Relaxed structures from a DFT study of TiI4 adsorbed on bare TiN(100)

They can include metastable forms and reference structures, such as a clean host or a free molecule. Learned potentials proposed many of the starting structures, and made any amorphous part.

A slab (I4N52Ti53, net moment 0.8 μB), relaxed in r2SCAN+rVV10 with the first 52 atoms held:
109
Lattice="10.77 0 0 0 10.77 0 0 0 27" pbc="T T F"
N 0 0 5
Ti 2.071 0.414 5
N 4.142 0.828 5
Ti 6.213 1.243 5
N 8.285 1.657 5
Ti 10.356 2.071 5
N 1.657 2.485 5
Ti 3.728 2.9 5
N 5.799 3.314 5
Ti 7.87 3.728 5
N 9.941 4.142 5
Ti 1.243 4.557 5
N 3.314 4.971 5
Ti 5.385 5.385 5
N 7.456 5.799 5
Ti 9.527 6.213 5
N 0.828 6.628 5
Ti 2.9 7.042 5
N 4.971 7.456 5
Ti 7.042 7.87 5
N 9.113 8.285 5
Ti 0.414 8.699 5
N 2.485 9.113 5
Ti 4.557 9.527 5
N 6.628 9.941 5
Ti 8.699 10.356 5
Ti 0 0 7.112
N 2.071 0.414 7.112
Ti 4.142 0.828 7.112
N 6.213 1.243 7.112
Ti 8.285 1.657 7.112
N 10.356 2.071 7.112
Ti 1.657 2.485 7.112
N 3.728 2.9 7.112
Ti 5.799 3.314 7.112
N 7.87 3.728 7.112
Ti 9.941 4.142 7.112
N 1.243 4.557 7.112
Ti 3.314 4.971 7.112
N 5.385 5.385 7.112
Ti 7.456 5.799 7.112
N 9.527 6.213 7.112
Ti 0.828 6.628 7.112
N 2.9 7.042 7.112
Ti 4.971 7.456 7.112
N 7.042 7.87 7.112
Ti 9.113 8.285 7.112
N 0.414 8.699 7.112
Ti 2.485 9.113 7.112
N 4.557 9.527 7.112
Ti 6.628 9.941 7.112
N 8.699 10.356 7.112
N 10.768 0.003 9.239
Ti 2.064 0.408 9.218
N 4.145 0.831 9.239
Ti 6.229 1.274 9.221
Ti 10.324 2.087 9.223
N 1.655 2.484 9.238
Ti 3.751 2.901 9.219
Ti 1.22 4.555 9.219
N 3.315 4.972 9.238
Ti 5.417 5.37 9.221
Ti 9.512 6.181 9.221
N 0.826 6.625 9.239
Ti 2.907 7.048 9.217
N 4.973 7.453 9.239
Ti 7.044 7.848 9.219
N 9.114 8.283 9.238
Ti 0.421 8.692 9.218
N 2.485 9.113 9.234
Ti 4.55 9.534 9.218
N 6.627 9.943 9.238
Ti 8.697 10.379 9.219
N 8.278 1.668 9.265
N 5.81 3.32 9.265
N 9.931 4.136 9.265
N 7.462 5.788 9.265
Ti 7.87 3.728 9.439
Ti 4.139 0.816 11.233
Ti 1.671 2.476 11.228
Ti 3.301 4.981 11.228
Ti 0.832 6.64 11.233
Ti 4.958 7.46 11.233
Ti 9.123 8.298 11.228
Ti 2.485 9.113 11.232
Ti 6.618 9.928 11.228
Ti 0.012 10.767 11.233
N 6.195 1.221 11.317
N 10.377 2.053 11.317
N 3.69 2.891 11.302
N 1.281 4.565 11.302
N 5.364 5.403 11.317
N 9.545 6.235 11.317
N 7.033 7.909 11.302
N 8.708 10.317 11.302
N 2.071 0.41 11.371
Ti 8.293 1.577 11.362
Ti 5.72 3.305 11.362
Ti 10.021 4.151 11.363
Ti 7.447 5.879 11.362
N 2.9 7.046 11.371
N 0.418 8.698 11.371
N 4.552 9.528 11.371
N 7.87 3.728 11.555
Ti 7.87 3.728 13.545
I 8.386 1.062 14.201
I 5.204 3.215 14.201
I 10.536 4.243 14.201
I 7.356 6.394 14.201

A slab (I4N52Ti53, net moment 0.2 μB), relaxed in rev-vdW-DF2 with the first 52 atoms held:
109
Lattice="10.7851 0 0 0 10.7851 0 0 0 27.0378" pbc="T T F"
N 0 0 5.007
Ti 2.074 0.415 5.007
N 4.148 0.829 5.007
Ti 6.222 1.245 5.007
N 8.297 1.659 5.007
Ti 10.37 2.074 5.007
N 1.659 2.489 5.007
Ti 3.733 2.904 5.007
N 5.807 3.319 5.007
Ti 7.881 3.733 5.007
N 9.955 4.148 5.007
Ti 1.245 4.563 5.007
N 3.319 4.978 5.007
Ti 5.393 5.393 5.007
N 7.466 5.807 5.007
Ti 9.54 6.222 5.007
N 0.829 6.637 5.007
Ti 2.904 7.052 5.007
N 4.978 7.466 5.007
Ti 7.052 7.881 5.007
N 9.126 8.297 5.007
Ti 0.415 8.711 5.007
N 2.489 9.126 5.007
Ti 4.563 9.54 5.007
N 6.637 9.955 5.007
Ti 8.711 10.37 5.007
Ti 0 0 7.122
N 2.074 0.415 7.122
Ti 4.148 0.829 7.122
N 6.222 1.245 7.122
Ti 8.297 1.659 7.122
N 10.37 2.074 7.122
Ti 1.659 2.489 7.122
N 3.733 2.904 7.122
Ti 5.807 3.319 7.122
N 7.881 3.733 7.122
Ti 9.955 4.148 7.122
N 1.245 4.563 7.122
Ti 3.319 4.978 7.122
N 5.393 5.393 7.122
Ti 7.466 5.807 7.122
N 9.54 6.222 7.122
Ti 0.829 6.637 7.122
N 2.904 7.052 7.122
Ti 4.978 7.466 7.122
N 7.052 7.881 7.122
Ti 9.126 8.297 7.122
N 0.415 8.711 7.122
Ti 2.489 9.126 7.122
N 4.563 9.54 7.122
Ti 6.637 9.955 7.122
N 8.711 10.37 7.122
Ti 2.068 0.41 9.226
Ti 6.238 1.276 9.236
Ti 10.339 2.09 9.237
N 1.657 2.488 9.249
Ti 3.754 2.905 9.229
Ti 1.223 4.561 9.229
N 3.32 4.979 9.249
Ti 5.425 5.377 9.236
Ti 9.525 6.19 9.236
Ti 2.91 7.057 9.225
Ti 7.054 7.86 9.229
N 9.127 8.294 9.249
Ti 0.421 8.705 9.226
N 2.489 9.126 9.247
Ti 4.557 9.546 9.226
N 6.636 9.957 9.249
Ti 8.709 10.392 9.229
N 10.783 0.003 9.251
N 4.151 0.832 9.251
N 8.29 1.671 9.274
N 5.819 3.324 9.274
N 9.944 4.143 9.274
N 7.472 5.796 9.274
N 0.827 6.635 9.251
N 4.98 7.463 9.251
Ti 7.881 3.733 9.445
Ti 4.145 0.815 11.244
Ti 1.671 2.478 11.238
Ti 3.308 4.99 11.238
Ti 0.833 6.651 11.244
Ti 4.963 7.47 11.244
Ti 9.138 8.308 11.238
Ti 2.489 9.126 11.245
Ti 6.625 9.944 11.238
Ti 0.014 10.782 11.244
N 6.203 1.222 11.34
N 10.393 2.055 11.34
N 3.695 2.895 11.324
N 1.283 4.571 11.324
N 5.37 5.412 11.34
N 9.559 6.245 11.34
N 7.043 7.92 11.324
N 8.72 10.332 11.324
N 2.075 0.411 11.387
Ti 8.305 1.583 11.373
Ti 5.732 3.31 11.373
Ti 10.031 4.157 11.374
Ti 7.457 5.883 11.373
N 2.902 7.056 11.387
N 0.419 8.712 11.387
N 4.558 9.54 11.387
N 7.881 3.733 11.548
Ti 7.881 3.733 13.52
I 8.399 1.1 14.215
I 5.248 3.218 14.215
I 10.514 4.25 14.215
I 7.365 6.367 14.215

A slab (I4N52Ti53, net moment 0.6 μB), relaxed in vdW-DF2 with the first 52 atoms held:
109
Lattice="11.0371 0 0 0 11.0371 0 0 0 27.6696" pbc="T T F"
N 0 0 5.124
Ti 2.122 0.424 5.124
N 4.245 0.849 5.124
Ti 6.367 1.274 5.124
N 8.491 1.698 5.124
Ti 10.613 2.122 5.124
N 1.698 2.547 5.124
Ti 3.821 2.972 5.124
N 5.943 3.396 5.124
Ti 8.065 3.821 5.124
N 10.188 4.245 5.124
Ti 1.274 4.67 5.124
N 3.396 5.094 5.124
Ti 5.519 5.519 5.124
N 7.641 5.943 5.124
Ti 9.763 6.367 5.124
N 0.849 6.792 5.124
Ti 2.972 7.217 5.124
N 5.094 7.641 5.124
Ti 7.217 8.065 5.124
N 9.339 8.491 5.124
Ti 0.424 8.915 5.124
N 2.547 9.339 5.124
Ti 4.67 9.763 5.124
N 6.792 10.188 5.124
Ti 8.915 10.613 5.124
Ti 0 0 7.288
N 2.122 0.424 7.288
Ti 4.245 0.849 7.288
N 6.367 1.274 7.288
Ti 8.491 1.698 7.288
N 10.613 2.122 7.288
Ti 1.698 2.547 7.288
N 3.821 2.972 7.288
Ti 5.943 3.396 7.288
N 8.065 3.821 7.288
Ti 10.188 4.245 7.288
N 1.274 4.67 7.288
Ti 3.396 5.094 7.288
N 5.519 5.519 7.288
Ti 7.641 5.943 7.288
N 9.763 6.367 7.288
Ti 0.849 6.792 7.288
N 2.972 7.217 7.288
Ti 5.094 7.641 7.288
N 7.217 8.065 7.288
Ti 9.339 8.491 7.288
N 0.424 8.915 7.288
Ti 2.547 9.339 7.288
N 4.67 9.763 7.288
Ti 6.792 10.188 7.288
N 8.915 10.613 7.288
Ti 2.114 0.418 9.436
Ti 3.85 2.974 9.45
Ti 1.243 4.667 9.45
Ti 2.98 7.223 9.435
Ti 7.22 8.035 9.45
Ti 0.431 8.907 9.436
Ti 4.663 9.771 9.436
Ti 8.912 10.643 9.45
N 11.035 0.005 9.474
N 4.25 0.852 9.474
Ti 6.392 1.319 9.463
N 8.483 1.714 9.507
Ti 10.567 2.147 9.464
N 1.697 2.546 9.472
N 5.959 3.403 9.507
N 10.173 4.238 9.507
N 3.397 5.095 9.472
Ti 5.564 5.495 9.463
N 7.647 5.927 9.507
Ti 9.739 6.321 9.463
N 0.845 6.789 9.474
N 5.096 7.636 9.474
N 9.34 8.489 9.472
N 2.547 9.339 9.47
N 6.791 10.189 9.472
Ti 8.065 3.821 9.725
Ti 0.026 0 11.508
Ti 4.245 0.822 11.508
Ti 1.726 2.528 11.501
Ti 3.369 5.114 11.501
Ti 0.85 6.819 11.508
Ti 5.067 7.642 11.508
Ti 9.359 8.518 11.501
Ti 2.547 9.339 11.51
Ti 6.772 10.16 11.501
N 2.125 0.418 11.638
N 6.346 1.246 11.6
N 10.64 2.101 11.6
N 3.781 2.961 11.581
N 1.313 4.68 11.581
N 5.491 5.54 11.6
N 9.784 6.395 11.6
N 2.969 7.223 11.638
N 7.206 8.105 11.581
N 0.431 8.917 11.638
N 4.662 9.761 11.638
N 8.925 10.572 11.581
Ti 8.499 1.587 11.663
Ti 5.832 3.387 11.663
Ti 10.299 4.254 11.664
Ti 7.632 6.054 11.663
N 8.065 3.821 11.893
Ti 8.065 3.821 13.889
I 8.594 1.1 14.609
I 5.345 3.295 14.609
I 10.786 4.348 14.609
I 7.539 6.541 14.609
